Relaxed structures from a DFT study of P on Ga's site at the As core of the 90° Shockley partial in GaAs (F-43m)

They can include metastable forms and reference structures, such as a clean host or a free molecule. Learned potentials proposed many of the starting structures, and made any amorphous part.

The defect in the dipole's cell (As288Ga287P, charge +2), relaxed in r2SCAN:
576
Lattice="19.6274 -19.6999 0.0151 21.968 19.6999 -0.0305 0 0 16.0337" pbc="T T T"
Ga 22.73 -15.993 0.009
As 15.7 -13.524 0.009
As 22.63 -13.538 0.006
Ga 18.022 -12.703 0.01
As 10.992 -10.245 0.02
As 17.978 -10.246 0.007
Ga 20.297 -9.434 0.005
As 20.322 -6.978 0.005
As 27.2 -6.991 -0.001
Ga 22.637 -6.162 0.001
Ga 29.503 -6.205 0.017
Ga 8.597 -6.126 0.016
Ga 15.708 -6.14 0
As 8.506 -3.667 0.017
As 22.743 -3.704 0
As 29.556 -3.745 0.009
Ga 3.814 -2.874 0.012
Ga 18.184 -2.87 0.001
As 18.517 -0.425 0
Ga 1.115 0.417 0.015
As 35.493 2.828 -0.001
As 21.122 2.871 -0.005
As 14.349 3.001 -0.008
Ga 23.448 3.709 -0.008
Ga 37.801 3.721 -0.015
Ga 16.635 3.754 -0.003
As 30.684 6.079 0.038
As 16.706 6.188 0.005
As 23.575 6.162 -0.003
Ga 19 6.993 -0.003
Ga 25.901 6.978 0.001
Ga 33.03 6.975 -0.003
As 12.133 9.413 -0.013
As 19.02 9.439 0.002
As 25.943 9.435 -0.002
Ga 14.429 10.206 0.025
Ga 28.269 10.249 0.01
Ga 21.317 10.265 -0.007
As 21.28 12.719 -0.011
As 28.25 12.714 -0.007
Ga 16.688 13.465 -0.01
Ga 23.583 13.541 -0.013
As 23.476 15.996 -0.024
Ga 18.856 16.795 -0.021
As 3.461 -0.42 0.068
Ga 7.901 0.411 0.063
P 30.682 3.658 0.085
As 14.404 12.647 0.066
Ga 31.867 -3.033 0.216
Ga 13.889 0.618 0.256
As 32.434 -0.638 0.743
Ga 11.629 0.613 1.319
As 34.731 -0.613 1.748
Ga 12.179 -6.059 1.946
As 12.235 -3.575 1.857
As 28.753 -0.478 1.931
Ga 24.297 0.417 1.938
As 10.966 2.932 1.899
Ga 8.705 7.012 1.947
As 17 -16.815 2.014
Ga 19.304 -15.981 2.016
As 19.182 -13.531 2.012
As 26.048 -13.505 1.989
Ga 14.515 -12.723 2.021
Ga 21.486 -12.712 2.009
As 21.445 -10.258 2.007
As 28.308 -10.258 1.99
As 14.482 -10.249 2.011
Ga 30.616 -9.508 2.001
Ga 9.822 -9.398 2.031
Ga 16.817 -9.426 2.015
Ga 23.746 -9.434 2.007
As 30.605 -7.079 2.007
As 16.844 -6.961 2.019
As 23.768 -6.983 2.005
As 9.829 -6.907 2.015
Ga 19.181 -6.152 2.012
Ga 26.073 -6.179 2.001
As 5.026 -3.679 2.024
As 19.298 -3.693 2.017
As 26.156 -3.722 1.996
Ga 35.111 -3.038 2.008
Ga 21.633 -2.863 2.003
Ga 28.46 -2.943 2.01
Ga 14.675 -2.818 1.981
As 21.948 -0.414 1.985
Ga 17.484 0.421 2.027
Ga 39.286 0.432 1.97
As 4.241 2.87 1.999
As 17.705 2.874 2.004
As 24.591 2.865 1.993
Ga 34.251 3.626 1.988
Ga 20.008 3.703 2.004
Ga 26.95 3.662 2.01
Ga 6.493 3.757 1.961
Ga 13.209 3.823 1.973
As 27.077 6.126 1.996
As 34.142 6.103 2.008
As 13.268 6.24 2.002
As 20.122 6.156 2.002
Ga 15.573 6.987 2.01
Ga 22.429 6.989 2.002
As 15.579 9.423 2.025
As 22.468 9.445 2
As 29.473 9.399 1.999
Ga 17.869 10.242 2.007
Ga 24.781 10.269 2
As 17.832 12.69 2.006
As 24.76 12.729 1.994
Ga 20.117 13.522 1.995
Ga 27.079 13.558 1.999
As 20.008 15.977 1.984
Ga 22.289 16.813 1.979
As 21.972 19.271 1.982
Ga 32.891 -6.308 2.114
Ga 7.345 -2.805 2.061
As 15.187 -0.403 2.063
Ga 4.645 0.425 2.061
As 31.767 2.831 2.084
Ga 29.426 6.905 2.066
As 32.859 -3.873 2.238
As 7.031 -0.35 2.2
Ga 30.989 0.404 2.406
As 11.753 -0.368 3.653
Ga 11.178 -2.763 3.916
As 38.087 -0.429 3.913
Ga 27.629 0.396 3.901
Ga 35.707 0.415 3.882
Ga 9.857 3.807 3.929
As 9.847 6.235 3.944
As 20.448 -16.825 4.019
Ga 22.737 -15.991 4.02
As 15.695 -13.539 4.02
As 22.625 -13.543 4.014
Ga 18.018 -12.714 4.016
Ga 24.914 -12.72 4.008
As 10.989 -10.258 4.029
As 17.98 -10.256 4.014
As 24.869 -10.275 4.008
Ga 27.163 -9.478 3.998
Ga 13.315 -9.384 4.007
Ga 20.299 -9.439 4.011
As 20.33 -6.982 4.01
As 27.159 -7.044 4.005
As 13.326 -6.898 3.985
Ga 29.467 -6.333 4.01
Ga 22.642 -6.156 4.007
Ga 15.684 -6.11 4.021
Ga 8.672 -6.016 4.026
As 29.459 -3.915 3.998
As 36.239 -3.766 4.032
As 22.755 -3.7 4.003
As 15.774 -3.644 4.031
As 8.696 -3.507 4.028
Ga 3.788 -2.886 4.017
Ga 18.155 -2.851 4.018
Ga 25.068 -2.881 3.998
As 3.453 -0.429 4.016
As 25.331 -0.426 3.973
Ga 1.134 0.422 3.995
Ga 20.853 0.422 4.022
As 28.132 2.824 4.013
As 14.283 2.877 3.96
As 21.134 2.872 4.006
As 35.428 2.859 3.999
As 7.575 2.993 3.988
Ga 16.577 3.692 4.003
Ga 23.461 3.704 4.005
Ga 37.773 3.705 3.979
As 16.678 6.145 4.013
As 23.59 6.164 3.999
Ga 12.137 7.02 4.004
Ga 18.978 6.966 4.006
Ga 25.92 6.987 4.003
Ga 32.956 6.957 4.018
As 12.129 9.447 4.01
As 19.009 9.417 4.007
As 25.967 9.453 3.998
Ga 14.438 10.197 4.039
Ga 21.306 10.252 4.005
Ga 28.302 10.279 4.004
As 21.272 12.706 4
As 28.309 12.767 3.992
Ga 16.689 13.482 4.018
Ga 23.573 13.53 3.995
As 23.458 15.984 3.986
Ga 18.855 16.816 3.98
As 18.503 -0.407 4.07
Ga 14.053 0.41 4.053
Ga 30.538 3.63 4.112
As 30.608 6.103 4.085
As 14.422 12.627 4.08
Ga 31.666 -3.032 4.227
Ga 8.06 0.607 4.273
As 31.147 -0.612 4.74
Ga 10.316 0.605 5.342
As 28.851 -0.615 5.756
As 34.781 -0.477 5.926
Ga 39.257 0.421 5.929
As 10.94 2.926 5.911
As 16.967 -16.824 6.019
Ga 19.281 -15.993 6.02
As 19.171 -13.54 6.023
As 26.048 -13.504 6.024
Ga 14.521 -12.695 6.02
Ga 21.478 -12.721 6.02
As 21.437 -10.266 6.018
As 28.311 -10.258 6.003
As 14.492 -10.231 6.007
Ga 30.611 -9.481 6.03
Ga 9.819 -9.394 6.032
Ga 16.825 -9.421 6.015
Ga 23.738 -9.443 6.01
As 16.857 -6.962 6.01
As 23.758 -6.993 6.013
As 30.603 -7.05 6.038
As 9.829 -6.906 6.028
Ga 19.191 -6.151 6.013
Ga 26.062 -6.203 6.011
Ga 12.176 -6.057 6.008
As 26.127 -3.755 6.01
As 5.004 -3.708 6.011
As 19.312 -3.695 6.009
As 12.226 -3.569 6.005
Ga 28.426 -3.024 5.983
Ga 21.648 -2.865 6.009
Ga 35.079 -2.943 6.017
Ga 7.311 -2.827 6.013
As 21.973 -0.417 6.016
Ga 4.481 0.422 6.047
Ga 24.293 0.437 5.998
As 4.238 2.878 6.011
As 17.686 2.868 6.013
As 24.613 2.882 6.006
Ga 13.229 3.723 5.971
Ga 20.002 3.693 6.008
Ga 26.97 3.699 6.001
Ga 34.238 3.699 6.035
Ga 6.502 3.758 6.019
As 13.256 6.169 5.992
As 20.119 6.15 6.009
As 27.074 6.158 6.012
As 34.165 6.158 6.014
Ga 8.711 7.005 5.965
Ga 15.553 6.965 6.018
Ga 22.43 6.979 6.004
As 15.573 9.407 6.039
As 22.468 9.436 6.005
As 29.459 9.446 6.022
Ga 17.867 10.224 6.012
Ga 24.782 10.256 6.003
As 17.839 12.67 6.01
As 24.752 12.714 5.997
Ga 20.117 13.529 6.002
Ga 27.07 13.535 5.992
As 20.008 15.987 5.99
Ga 22.291 16.823 5.989
As 21.982 19.283 5.963
Ga 32.894 -6.28 6.089
Ga 14.637 -2.787 6.057
As 6.769 -0.412 6.096
Ga 17.32 0.425 6.07
As 31.909 2.829 6.127
Ga 29.413 6.974 6.058
As 32.86 -3.839 6.166
As 14.925 -0.337 6.197
Ga 32.553 0.446 6.446
As 10.193 -0.396 7.658
Ga 10.821 -2.788 7.916
As 25.499 -0.422 7.937
Ga 27.891 0.419 7.896
Ga 35.934 0.394 7.882
Ga 9.872 3.776 7.93
As 20.439 -16.827 8.025
Ga 22.729 -15.993 8.026
As 15.688 -13.528 8.026
As 22.631 -13.538 8.023
Ga 18.012 -12.706 8.027
Ga 24.912 -12.678 8.016
As 10.986 -10.25 8.038
As 17.976 -10.248 8.024
As 24.883 -10.236 8.016
Ga 13.32 -9.414 8.014
Ga 20.296 -9.432 8.022
Ga 27.186 -9.437 8.006
As 20.327 -6.974 8.022
As 27.202 -6.989 8.016
As 13.356 -6.942 7.991
Ga 22.644 -6.153 8.019
Ga 29.504 -6.199 8.035
Ga 8.598 -6.123 8.033
Ga 15.706 -6.141 8.017
As 36.226 -3.791 8.005
As 8.507 -3.664 8.034
As 15.827 -3.684 8.013
As 22.762 -3.692 8.016
As 29.56 -3.739 8.028
Ga 3.815 -2.876 8.029
Ga 18.186 -2.869 8.018
Ga 25.081 -2.865 8.009
As 18.521 -0.424 8.017
As 38.229 -0.435 7.965
Ga 1.114 0.416 8.033
Ga 20.843 0.425 8
As 35.444 2.83 8.018
As 7.629 2.883 8
As 21.135 2.872 8.011
As 28.181 2.857 7.981
As 14.347 3.002 8.009
Ga 23.466 3.709 8.007
Ga 37.761 3.715 8.003
Ga 16.632 3.755 8.014
As 30.606 6.105 8.047
As 9.842 6.207 7.964
As 16.706 6.189 8.022
As 23.578 6.163 8.013
Ga 12.139 6.984 7.994
Ga 19 6.995 8.014
Ga 25.905 6.978 8.016
Ga 32.942 6.965 8.015
As 12.133 9.415 8.004
As 19.021 9.441 8.019
As 25.946 9.437 8.014
Ga 14.427 10.213 8.041
Ga 21.319 10.266 8.01
Ga 28.27 10.26 8.025
As 21.281 12.72 8.007
As 28.249 12.722 8.009
Ga 16.686 13.467 8.007
Ga 23.584 13.541 8.003
As 23.476 15.996 7.994
Ga 18.849 16.799 7.996
As 3.461 -0.422 8.085
Ga 7.901 0.411 8.081
Ga 30.58 3.622 8.101
As 14.4 12.655 8.083
Ga 31.868 -3.008 8.233
Ga 13.887 0.619 8.273
As 32.425 -0.615 8.739
Ga 11.628 0.614 9.337
As 34.721 -0.611 9.755
As 12.237 -3.573 9.873
Ga 24.316 0.425 9.946
As 10.965 2.933 9.917
As 16.988 -16.816 10.024
Ga 19.295 -15.983 10.029
As 19.18 -13.532 10.026
As 26.049 -13.505 10.006
Ga 14.484 -12.738 10.03
Ga 21.485 -12.712 10.024
As 14.473 -10.259 10.025
As 21.445 -10.258 10.023
As 28.309 -10.257 10.006
Ga 30.616 -9.505 10.018
Ga 9.819 -9.39 10.043
Ga 16.81 -9.431 10.03
Ga 23.747 -9.433 10.023
As 30.605 -7.076 10.024
As 16.843 -6.964 10.035
As 23.771 -6.981 10.021
As 9.83 -6.901 10.032
Ga 19.181 -6.153 10.028
Ga 26.074 -6.175 10.017
Ga 12.179 -6.056 9.961
As 5.027 -3.68 10.044
As 19.303 -3.692 10.032
As 26.163 -3.717 10.015
Ga 35.103 -3.032 10.024
Ga 21.639 -2.86 10.017
Ga 28.465 -2.933 10.028
Ga 14.676 -2.817 9.996
As 28.785 -0.474 9.965
As 21.962 -0.411 9.998
Ga 17.483 0.422 10.04
Ga 39.279 0.432 9.986
As 4.242 2.87 10.014
As 17.704 2.875 10.017
As 24.627 2.872 10.001
Ga 34.157 3.583 10.024
Ga 20.008 3.704 10.013
Ga 26.996 3.673 10.007
Ga 6.493 3.757 9.977
Ga 13.208 3.824 9.99
As 27.084 6.14 10.014
As 34.109 6.079 10.007
As 13.268 6.241 10.019
As 20.124 6.157 10.018
Ga 8.706 7.013 9.964
Ga 15.572 6.99 10.026
Ga 22.432 6.99 10.017
Ga 29.426 6.951 10.043
As 15.579 9.426 10.04
As 22.47 9.446 10.017
As 29.464 9.432 10.028
Ga 17.869 10.244 10.024
Ga 24.785 10.269 10.016
As 17.83 12.692 10.023
As 24.761 12.729 10.012
Ga 20.116 13.524 10.012
Ga 27.081 13.557 10.02
As 20.006 15.978 9.999
Ga 22.287 16.814 9.996
As 21.968 19.272 9.999
Ga 32.888 -6.294 10.132
Ga 7.345 -2.805 10.079
As 15.187 -0.403 10.078
Ga 4.646 0.424 10.078
As 7.031 -0.35 10.218
As 31.705 2.776 10.18
As 32.85 -3.859 10.26
Ga 31.025 0.401 10.475
As 11.754 -0.368 11.669
Ga 11.179 -2.763 11.932
As 38.08 -0.428 11.93
Ga 27.63 0.397 11.917
Ga 35.696 0.414 11.892
Ga 9.857 3.807 11.947
As 20.448 -16.824 12.03
Ga 22.737 -15.991 12.033
As 15.693 -13.539 12.025
As 22.625 -13.542 12.029
Ga 18.016 -12.714 12.027
Ga 24.915 -12.719 12.023
As 10.988 -10.258 12.04
As 17.979 -10.257 12.028
As 24.87 -10.273 12.024
Ga 27.165 -9.476 12.014
Ga 13.314 -9.385 12.02
Ga 20.298 -9.439 12.027
As 20.329 -6.983 12.026
As 27.162 -7.041 12.021
As 13.326 -6.899 12
Ga 29.471 -6.328 12.028
Ga 22.642 -6.156 12.023
Ga 15.684 -6.111 12.036
Ga 8.672 -6.015 12.044
As 29.463 -3.908 12.018
As 36.235 -3.76 12.049
As 22.754 -3.7 12.019
As 15.773 -3.644 12.045
As 8.696 -3.506 12.047
Ga 3.788 -2.886 12.035
Ga 18.154 -2.851 12.031
Ga 25.068 -2.881 12.015
As 3.452 -0.429 12.033
As 25.332 -0.426 11.988
Ga 1.133 0.422 12.01
Ga 20.853 0.421 12.029
As 28.121 2.827 12.044
As 14.283 2.877 11.976
As 21.132 2.871 12.013
As 35.425 2.858 12.004
As 7.575 2.993 12.005
Ga 16.577 3.692 12.017
Ga 23.459 3.704 11.998
Ga 37.771 3.704 11.993
As 16.679 6.145 12.028
As 9.847 6.235 11.961
As 23.59 6.164 12.016
Ga 12.137 7.021 12.021
Ga 18.978 6.966 12.021
Ga 25.92 6.988 12.014
Ga 32.955 6.955 12.015
As 12.129 9.447 12.026
As 19.009 9.417 12.023
As 25.967 9.454 12.018
Ga 21.306 10.251 12.02
Ga 28.302 10.28 12.032
As 21.272 12.707 12.015
As 28.309 12.768 12.021
Ga 16.687 13.486 12.036
Ga 23.573 13.529 12.012
As 23.458 15.984 12.002
Ga 18.853 16.818 11.996
As 18.503 -0.407 12.083
Ga 14.054 0.41 12.069
Ga 30.516 3.645 12.147
As 30.603 6.112 12.075
Ga 14.438 10.198 12.053
As 14.421 12.629 12.093
Ga 31.669 -3.025 12.268
Ga 8.06 0.607 12.292
As 31.14 -0.606 12.815
Ga 10.315 0.605 13.357
As 28.828 -0.621 13.782
As 34.773 -0.465 13.947
Ga 39.258 0.42 13.943
As 10.941 2.926 13.928
As 16.978 -16.823 14.027
Ga 19.289 -15.993 14.033
As 19.172 -13.539 14.036
As 26.048 -13.503 14.041
Ga 14.546 -12.687 14.03
Ga 21.479 -12.721 14.035
As 21.437 -10.267 14.034
As 28.311 -10.258 14.019
As 14.498 -10.225 14.021
Ga 30.611 -9.482 14.046
Ga 9.822 -9.401 14.044
Ga 16.83 -9.418 14.03
Ga 23.738 -9.444 14.026
As 16.857 -6.961 14.026
As 23.756 -6.996 14.029
As 9.828 -6.911 14.045
Ga 19.19 -6.152 14.028
Ga 26.06 -6.207 14.026
Ga 12.176 -6.06 14.024
As 26.12 -3.761 14.028
As 5.003 -3.708 14.031
As 19.307 -3.697 14.024
As 12.226 -3.571 14.021
Ga 28.417 -3.029 14.001
Ga 21.641 -2.869 14.023
Ga 35.08 -2.938 14.038
Ga 7.311 -2.827 14.03
As 21.958 -0.421 14.028
Ga 24.273 0.429 14.006
As 4.237 2.879 14.026
As 17.686 2.867 14.027
As 24.57 2.874 14.015
Ga 13.23 3.722 13.988
Ga 20.002 3.691 14.018
Ga 26.912 3.689 14
Ga 6.501 3.759 14.035
As 20.118 6.149 14.024
As 27.064 6.146 14.032
As 13.256 6.168 14.009
As 34.19 6.169 14.011
Ga 29.408 6.934 14.045
Ga 8.71 7.005 13.982
Ga 15.553 6.964 14.034
Ga 22.428 6.977 14.019
As 22.466 9.434 14.022
Ga 17.867 10.223 14.027
Ga 24.779 10.255 14.02
As 17.839 12.67 14.026
As 24.751 12.714 14.015
Ga 20.117 13.528 14.017
Ga 27.068 13.536 14.014
As 20.008 15.987 14.004
Ga 22.291 16.822 14.005
As 21.982 19.283 13.979
As 30.604 -7.051 14.054
Ga 32.898 -6.29 14.107
Ga 14.637 -2.788 14.072
As 6.767 -0.412 14.113
Ga 4.48 0.422 14.063
Ga 17.32 0.424 14.084
Ga 34.311 3.72 14.062
As 15.573 9.405 14.054
As 29.466 9.419 14.055
As 32.869 -3.852 14.189
As 14.926 -0.337 14.212
As 31.943 2.883 14.216
Ga 32.544 0.438 14.527
As 10.193 -0.397 15.674
Ga 10.82 -2.789 15.933
Ga 27.815 0.381 15.903
Ga 35.943 0.382 15.902
Ga 9.871 3.775 15.946
As 20.44 -16.826 16.042
Ga 24.91 -12.679 16.033
As 24.882 -10.237 16.033
Ga 13.332 -9.41 16.031
Ga 27.185 -9.439 16.023
As 13.358 -6.94 16.008
As 36.231 -3.791 16.021
As 15.825 -3.684 16.03
Ga 25.057 -2.887 16.026
As 25.445 -0.449 15.955
As 38.238 -0.438 15.982
Ga 20.837 0.423 16.017
As 28.028 2.806 15.995
As 7.628 2.883 16.016
As 9.841 6.207 15.98
Ga 12.138 6.983 16.011
